Fe7TlN2 (P4/mmm)

This crystal was modelled from Mn7InN2 (P4/mmm; itself a constructed crystal) by replacing Mn by Fe, then replacing In by Tl.

Method
The geometry is from PBEsol (VASP, 520 eV cutoff) under symmetry constraints. Single-point runs followed with the hybrid HSE06 (VASP). Values from the machine-learned potential PET-OMat-S follow a separate relaxation.

Computing times, on virtual CPUs of a shared Intel Xeon server
Method | k-points | One run
PBEsol (VASP) | 8×8×4 | not given
SCAN (VASP) | 8×8×4 | not given
HSE06 (VASP) | 4×4×2 | not given
N12-SX (VASP) | 4×4×2 | not given
PET-OMat-S | n/a | under 1 s on 1 CPU
PBEsol+DMFT (w2dynamics) | 12×12×6 | 13 min on 16 CPUs
One run is the wall time to compute the 10-atom cell from scratch, at fixed geometry with those k-points, plus any analysis of its bands, orbitals and charges, which differs between methods. DMFT's k-points and times are for primitive cells, which can have fewer atoms, and one run covers its bands and all the iterations of its loop.

The anisotropy is the energy with the spins across an axis, as a mean over such directions, less that with them along it. Here that axis is the crystal's main axis of symmetry. It is the spin-orbit part alone, with no dipolar or shape energy, for a perfectly ordered crystal at 0 K, from the magnetic force theorem on a finer k-mesh than the one listed (in the first method, 17×17×9). In tests on 17 metals, PBEsol gave the measured sign for 16, but came within a factor of two for only 10. The spins were started parallel, and another order may lie lower.

Structure
The crystal is tetragonal (P4/mmm). Its primitive cell in POSCAR format:
Fe7TlN2
1.0
3.8109 0 0
0 3.8109 0
0 0 7.4279
N Fe Tl
2 7 1
Direct
0 0 0.2467
0 0 0.7533
0 0 0
0 0 0.5
0.5 0.5 0
0 0.5 0.2232
0 0.5 0.7768
0.5 0 0.2232
0.5 0 0.7768
0.5 0.5 0.5

Properties
Property | PBEsol | HSE06 | PET-OMat-S
Formation energy (eV/atom) | −0.060 | n/a | 0.025
Spin moment per atom (μB) | 1.24 | 1.95 | n/a
Volume per atom (Å³) | 10.79 | n/a | 11.48
Magnetocrystalline anisotropy (positive for an easy axis), in meV/atom | 0.046 | n/a | n/a

It has no band gap in PBEsol, and the states at the Fermi level are mainly Fe d. Dynamical mean-field theory (PBEsol+DMFT in w2dynamics; U = 7.2 eV and J = 0.82 eV on Fe d; a static U of 6 eV on N p) describes the paramagnet at 600 K. Such results depend on U and J, and some true Mott insulators stay metals. The paramagnet is a metal whose carriers scatter off the localised d electrons of Fe, so no mass enhancement is given. It has unscreened d moments of up to 2.5 μB.

Stability
At 0 K, PET-OMat-S finds no imaginary vibration in a supercell of 40 atoms.